Relaxed crystal structures

TcCd11As24 (C222), relaxed in r2SCAN+rVV10:
{"group": "C222", "cell": {"a": 11.269, "b": 13.972, "c": 11.255}, "sites": [["Tc", "2a", 0, 0, 0], ["Cd", "2c", 0.5, 0, 0.5], ["Cd", "4g", 0, 0.3324, 0], ["Cd", "4h", 0, 0.1664, 0.5], ["Cd", "4k", 0.25, 0.25, 0.2414], ["Cd", "8l", 0.2472, 0.4177, 0.7488], ["As", "8l", 0.1497, 0.1199, 0.0848], ["As", "8l", 0.1534, 0.2088, 0.8982], ["As", "8l", 0.1544, 0.0414, 0.4044], ["As", "8l", 0.1541, 0.4577, 0.0938], ["As", "8l", 0.1552, 0.2919, 0.592], ["As", "8l", 0.1555, 0.3752, 0.4014]]}

WCd11As24 (C222), relaxed in r2SCAN+rVV10:
{"group": "C222", "cell": {"a": 11.275, "b": 13.886, "c": 11.276}, "sites": [["W", "2a", 0, 0, 0], ["Cd", "2c", 0.5, 0, 0.5], ["Cd", "4g", 0, 0.3323, 0], ["Cd", "4h", 0, 0.1649, 0.5], ["Cd", "4k", 0.25, 0.25, 0.2436], ["Cd", "8l", 0.2448, 0.4162, 0.7496], ["As", "8l", 0.1488, 0.1171, 0.0896], ["As", "8l", 0.1519, 0.2064, 0.9028], ["As", "8l", 0.1519, 0.4587, 0.0946], ["As", "8l", 0.1554, 0.0406, 0.404], ["As", "8l", 0.1548, 0.2912, 0.5919], ["As", "8l", 0.1548, 0.3751, 0.4018]]}

CrCd12As23 (P1), relaxed in r2SCAN+rVV10:
{"group": "P1", "cell": {"a": 11.321, "b": 8.977, "c": 9.04, "alpha": 76.57, "beta": 90.18, "gamma": 89.78}, "sites": [["Cd", "1a", 0, 0, 0], ["Cd", "1a", 0.2489, 0.1926, 0.6391], ["Cd", "1a", 0.5326, 0.1727, 0.1819], ["Cd", "1a", 0.7564, 0.3241, 0.8417], ["Cd", "1a", 0.004, 0.335, 0.3371], ["Cd", "1a", 0.2555, 0.5075, -0.0118], ["Cd", "1a", 0.4882, 0.5009, 0.5065], ["Cd", "1a", 0.7583, 0.6712, 0.1638], ["Cd", "1a", 0.0021, 0.6725, 0.6656], ["Cd", "1a", 0.2544, 0.8357, 0.3357], ["Cd", "1a", 0.5196, 0.8225, 0.8301], ["Cd", "1a", 0.7512, 0.0021, 0.5012], ["Cr", "1a", 0.4039, 0.1377, 0.9111], ["As", "1a", 0.101, 0.9478, 0.6401], ["As", "1a", 0.0979, 0.054, 0.3655], ["As", "1a", 0.4113, 0.1362, 0.4495], ["As", "1a", 0.9118, 0.3597, 0.0569], ["As", "1a", 0.6059, 0.1008, 0.8151], ["As", "1a", 0.5975, 0.2207, 0.5406], ["As", "1a", 0.9064, 0.3044, 0.615], ["As", "1a", 0.4043, 0.5459, 0.2149], ["As", "1a", 0.1022, 0.2761, 0.973], ["As", "1a", 0.0936, 0.3899, 0.7004], ["As", "1a", 0.4016, 0.4255, 0.7934], ["As", "1a", 0.9107, 0.6975, 0.386], ["As", "1a", 0.5949, 0.4611, 0.1414], ["As", "1a", 0.5886, 0.5329, 0.8646], ["As", "1a", 0.9094, 0.6345, 0.9465], ["As", "1a", 0.4075, 0.8605, 0.5574], ["As", "1a", 0.1006, 0.6144, 0.3037], ["As", "1a", 0.098, 0.7197, 0.0296], ["As", "1a", 0.4095, 0.8288, 0.1068], ["As", "1a", 0.9096, 0.028, 0.7194], ["As", "1a", 0.5969, 0.7761, 0.4757], ["As", "1a", 0.6018, 0.8866, 0.2016], ["As", "1a", 0.9081, 0.9731, 0.281]]}

RhCd12As23 (P1), relaxed in r2SCAN+rVV10:
{"group": "P1", "cell": {"a": 11.269, "b": 8.913, "c": 9.052, "alpha": 76.08, "beta": 90.66, "gamma": 88.91}, "sites": [["Cd", "1a", 0, 0, 0], ["Cd", "1a", 0.2573, 0.1718, 0.6654], ["Cd", "1a", 0.5091, 0.1873, 0.1683], ["Cd", "1a", 0.7534, 0.3259, 0.8386], ["Cd", "1a", -0.0008, 0.3381, 0.337], ["Cd", "1a", 0.2573, 0.4978, -0.0077], ["Cd", "1a", 0.48, 0.5063, 0.5075], ["Cd", "1a", 0.7564, 0.6795, 0.1599], ["Cd", "1a", 0.0032, 0.6697, 0.6653], ["Cd", "1a", 0.2503, 0.8382, 0.3299], ["Cd", "1a", 0.5024, 0.8304, 0.8246], ["Cd", "1a", 0.75, 0.0057, 0.497], ["Rh", "1a", 0.4129, 0.1291, 0.9104], ["As", "1a", 0.0998, 0.946, 0.6402], ["As", "1a", 0.0952, 0.0563, 0.3665], ["As", "1a", 0.4051, 0.1463, 0.4414], ["As", "1a", 0.9087, 0.3618, 0.0552], ["As", "1a", 0.599, 0.1073, 0.8019], ["As", "1a", 0.5944, 0.2282, 0.528], ["As", "1a", 0.9066, 0.309, 0.6149], ["As", "1a", 0.4049, 0.557, 0.209], ["As", "1a", 0.1005, 0.2743, 0.9772], ["As", "1a", 0.0968, 0.3849, 0.7027], ["As", "1a", 0.4076, 0.406, 0.8043], ["As", "1a", 0.9104, 0.6996, 0.3837], ["As", "1a", 0.5965, 0.4662, 0.1422], ["As", "1a", 0.5867, 0.5393, 0.8652], ["As", "1a", 0.9061, 0.6388, 0.9426], ["As", "1a", 0.4068, 0.8666, 0.5462], ["As", "1a", 0.1009, 0.6132, 0.3026], ["As", "1a", 0.0967, 0.7174, 0.0274], ["As", "1a", 0.4046, 0.847, 0.1008], ["As", "1a", 0.9078, 0.0301, 0.7183], ["As", "1a", 0.5977, 0.7799, 0.4691], ["As", "1a", 0.5988, 0.9002, 0.1959], ["As", "1a", 0.906, 0.9778, 0.2785]]}

TcCd11As24 (C222), relaxed in r2SCANh:
{"group": "C222", "cell": {"a": 11.356, "b": 13.993, "c": 11.331}, "sites": [["Tc", "2a", 0, 0, 0], ["Cd", "2c", 0.5, 0, 0.5], ["Cd", "4g", 0, 0.3325, 0], ["Cd", "4h", 0, 0.1665, 0.5], ["Cd", "4k", 0.25, 0.25, 0.2413], ["Cd", "8l", 0.2479, 0.4177, 0.7484], ["As", "8l", 0.1519, 0.1204, 0.0823], ["As", "8l", 0.1548, 0.2091, 0.8986], ["As", "8l", 0.1557, 0.0415, 0.4056], ["As", "8l", 0.1564, 0.2918, 0.5906], ["As", "8l", 0.1565, 0.3752, 0.4025], ["As", "8l", 0.1556, 0.4578, 0.0927]]}

FeCd11As24 (C222), relaxed in r2SCAN+rVV10:
{"group": "C222", "cell": {"a": 11.209, "b": 13.962, "c": 11.282}, "sites": [["Fe", "2a", 0, 0, 0], ["Cd", "2c", 0.5, 0, 0.5], ["Cd", "4g", 0, 0.3348, 0], ["Cd", "4h", 0, 0.1656, 0.5], ["Cd", "4k", 0.25, 0.25, 0.2428], ["Cd", "8l", 0.249, 0.4154, 0.749], ["As", "8l", 0.1477, 0.1196, 0.0912], ["As", "8l", 0.1535, 0.2086, 0.9043], ["As", "8l", 0.1551, 0.0411, 0.4045], ["As", "8l", 0.1546, 0.2917, 0.5925], ["As", "8l", 0.1545, 0.3747, 0.4022], ["As", "8l", 0.1569, 0.4586, 0.0949]]}

MoCd11As24 (P2), relaxed in r2SCAN+rVV10:
{"group": "P2", "cell": {"a": 8.962, "b": 11.267, "c": 9.039, "beta": 102.53}, "sites": [["Mo", "1a", 0, 0, 0], ["Cd", "1b", 0, 0.7697, 0.5], ["Cd", "1c", 0.5, 0.2612, 0], ["Cd", "1d", 0.5, 0.5142, 0.5], ["Cd", "2e", 0.1672, 0.5163, 0.8329], ["Cd", "2e", 0.1687, 0.2687, 0.333], ["Cd", "2e", 0.3323, 0.018, 0.6678], ["Cd", "2e", 0.3323, 0.767, 0.1682], ["As", "2e", 0.03, 0.9276, 0.2813], ["As", "2e", 0.0539, 0.117, 0.6373], ["As", "2e", 0.1126, 0.612, 0.1966], ["As", "2e", 0.1372, 0.4235, 0.5527], ["As", "2e", 0.1955, 0.4218, 0.1124], ["As", "2e", 0.2204, 0.6135, 0.4688], ["As", "2e", 0.2712, 0.106, 0.029], ["As", "2e", 0.3062, 0.923, 0.3891], ["As", "2e", 0.3599, 0.9181, 0.945], ["As", "2e", 0.3872, 0.1115, 0.3022], ["As", "2e", 0.4474, 0.6107, 0.8637], ["As", "2e", 0.4699, 0.4201, 0.219]]}

CoCd12As23 (P1), relaxed in r2SCAN+rVV10:
{"group": "P1", "cell": {"a": 11.284, "b": 9.024, "c": 8.937, "alpha": 77.95, "beta": 91.77, "gamma": 89.17}, "sites": [["Cd", "1a", 0, 0, 0], ["Cd", "1a", 0.2779, 0.2211, 0.6486], ["Cd", "1a", 0.5199, 0.173, 0.1233], ["Cd", "1a", 0.75, 0.3281, 0.8283], ["Cd", "1a", 0.0017, 0.3386, 0.3305], ["Cd", "1a", 0.2489, 0.4857, 0.0104], ["Cd", "1a", 0.506, 0.5136, 0.4981], ["Cd", "1a", 0.7549, 0.6691, 0.1587], ["Cd", "1a", 0.0184, 0.6857, 0.6644], ["Cd", "1a", 0.2482, 0.838, 0.3232], ["Cd", "1a", 0.4741, 0.8382, 0.8225], ["Cd", "1a", 0.7551, 0.0038, 0.5003], ["Co", "1a", 0.4858, 0.2884, 0.8035], ["As", "1a", 0.1142, 0.9628, 0.6385], ["As", "1a", 0.0983, 0.0591, 0.3614], ["As", "1a", 0.411, 0.1561, 0.4198], ["As", "1a", 0.9069, 0.3713, 0.045], ["As", "1a", 0.614, 0.0844, 0.8099], ["As", "1a", 0.5973, 0.2264, 0.5352], ["As", "1a", 0.9043, 0.3107, 0.6055], ["As", "1a", 0.4107, 0.5352, 0.214], ["As", "1a", 0.0956, 0.2786, 0.9689], ["As", "1a", 0.0916, 0.3935, 0.6972], ["As", "1a", 0.3749, 0.512, 0.7533], ["As", "1a", 0.9093, 0.7058, 0.3843], ["As", "1a", 0.5971, 0.4536, 0.1249], ["As", "1a", 0.584, 0.5531, 0.8472], ["As", "1a", 0.9035, 0.643, 0.9353], ["As", "1a", 0.4077, 0.8878, 0.5316], ["As", "1a", 0.0973, 0.6154, 0.3042], ["As", "1a", 0.0941, 0.7184, 0.029], ["As", "1a", 0.4022, 0.8064, 0.1055], ["As", "1a", 0.9193, 0.0376, 0.711], ["As", "1a", 0.5978, 0.7921, 0.4647], ["As", "1a", 0.5948, 0.8845, 0.1885], ["As", "1a", 0.9063, 0.9777, 0.2762]]}

ReCd11As24 (C222), relaxed in r2SCAN+rVV10:
{"group": "C222", "cell": {"a": 11.269, "b": 13.954, "c": 11.256}, "sites": [["Re", "2a", 0, 0, 0], ["Cd", "2c", 0.5, 0, 0.5], ["Cd", "4g", 0, 0.3326, 0], ["Cd", "4h", 0, 0.1663, 0.5], ["Cd", "4k", 0.25, 0.25, 0.2412], ["Cd", "8l", 0.2469, 0.4175, 0.7488], ["As", "8l", 0.1477, 0.1183, 0.084], ["As", "8l", 0.1532, 0.2089, 0.898], ["As", "8l", 0.1544, 0.0412, 0.4042], ["As", "8l", 0.1542, 0.4577, 0.0938], ["As", "8l", 0.1551, 0.2918, 0.5917], ["As", "8l", 0.1555, 0.3752, 0.4012]]}

MnCd12As23 (P1), relaxed in r2SCAN+rVV10:
{"group": "P1", "cell": {"a": 11.298, "b": 9.051, "c": 8.959, "alpha": 77.95, "beta": 91.71, "gamma": 88.26}, "sites": [["Cd", "1a", 0, 0, 0], ["Cd", "1a", 0.2409, 0.2188, 0.6019], ["Cd", "1a", 0.4912, 0.1826, 0.1171], ["Cd", "1a", 0.7459, 0.3341, 0.8324], ["Cd", "1a", -0.0065, 0.3443, 0.3314], ["Cd", "1a", 0.2527, 0.4789, 0.016], ["Cd", "1a", 0.4959, 0.5224, 0.5018], ["Cd", "1a", 0.7458, 0.6758, 0.1584], ["Cd", "1a", 0.0019, 0.6872, 0.6639], ["Cd", "1a", 0.2466, 0.8406, 0.3268], ["Cd", "1a", 0.4763, 0.8495, 0.8273], ["Cd", "1a", 0.7501, 0.0053, 0.5035], ["Mn", "1a", 0.4707, 0.2852, 0.8013], ["As", "1a", 0.107, 0.9575, 0.6355], ["As", "1a", 0.0906, 0.0595, 0.3593], ["As", "1a", 0.4098, 0.1612, 0.4232], ["As", "1a", 0.9071, 0.3748, 0.0446], ["As", "1a", 0.6201, 0.0879, 0.8083], ["As", "1a", 0.5943, 0.2348, 0.5373], ["As", "1a", 0.9015, 0.3147, 0.6089], ["As", "1a", 0.4119, 0.5439, 0.2154], ["As", "1a", 0.0964, 0.2773, 0.9719], ["As", "1a", 0.0886, 0.3961, 0.7016], ["As", "1a", 0.3753, 0.534, 0.7578], ["As", "1a", 0.9067, 0.7107, 0.3802], ["As", "1a", 0.5975, 0.4535, 0.1316], ["As", "1a", 0.5828, 0.562, 0.855], ["As", "1a", 0.9029, 0.6469, 0.9401], ["As", "1a", 0.4055, 0.894, 0.537], ["As", "1a", 0.0968, 0.6174, 0.3061], ["As", "1a", 0.0946, 0.7171, 0.0308], ["As", "1a", 0.4005, 0.8149, 0.1083], ["As", "1a", 0.9156, 0.0417, 0.7112], ["As", "1a", 0.5954, 0.7957, 0.4678], ["As", "1a", 0.5903, 0.8966, 0.1935], ["As", "1a", 0.8991, 0.9822, 0.2728]]}

ReCd11As24 (C222), relaxed in r2SCAN:
{"group": "C222", "cell": {"a": 11.361, "b": 14.007, "c": 11.352}, "sites": [["Re", "2a", 0, 0, 0], ["Cd", "2c", 0.5, 0, 0.5], ["Cd", "4g", 0, 0.3324, 0], ["Cd", "4h", 0, 0.1665, 0.5], ["Cd", "4k", 0.25, 0.25, 0.2412], ["Cd", "8l", 0.2472, 0.4177, 0.7488], ["As", "8l", 0.1486, 0.1181, 0.0817], ["As", "8l", 0.1539, 0.2088, 0.8984], ["As", "8l", 0.155, 0.0412, 0.4051], ["As", "8l", 0.155, 0.4576, 0.0927], ["As", "8l", 0.156, 0.292, 0.5908], ["As", "8l", 0.1565, 0.3753, 0.402]]}
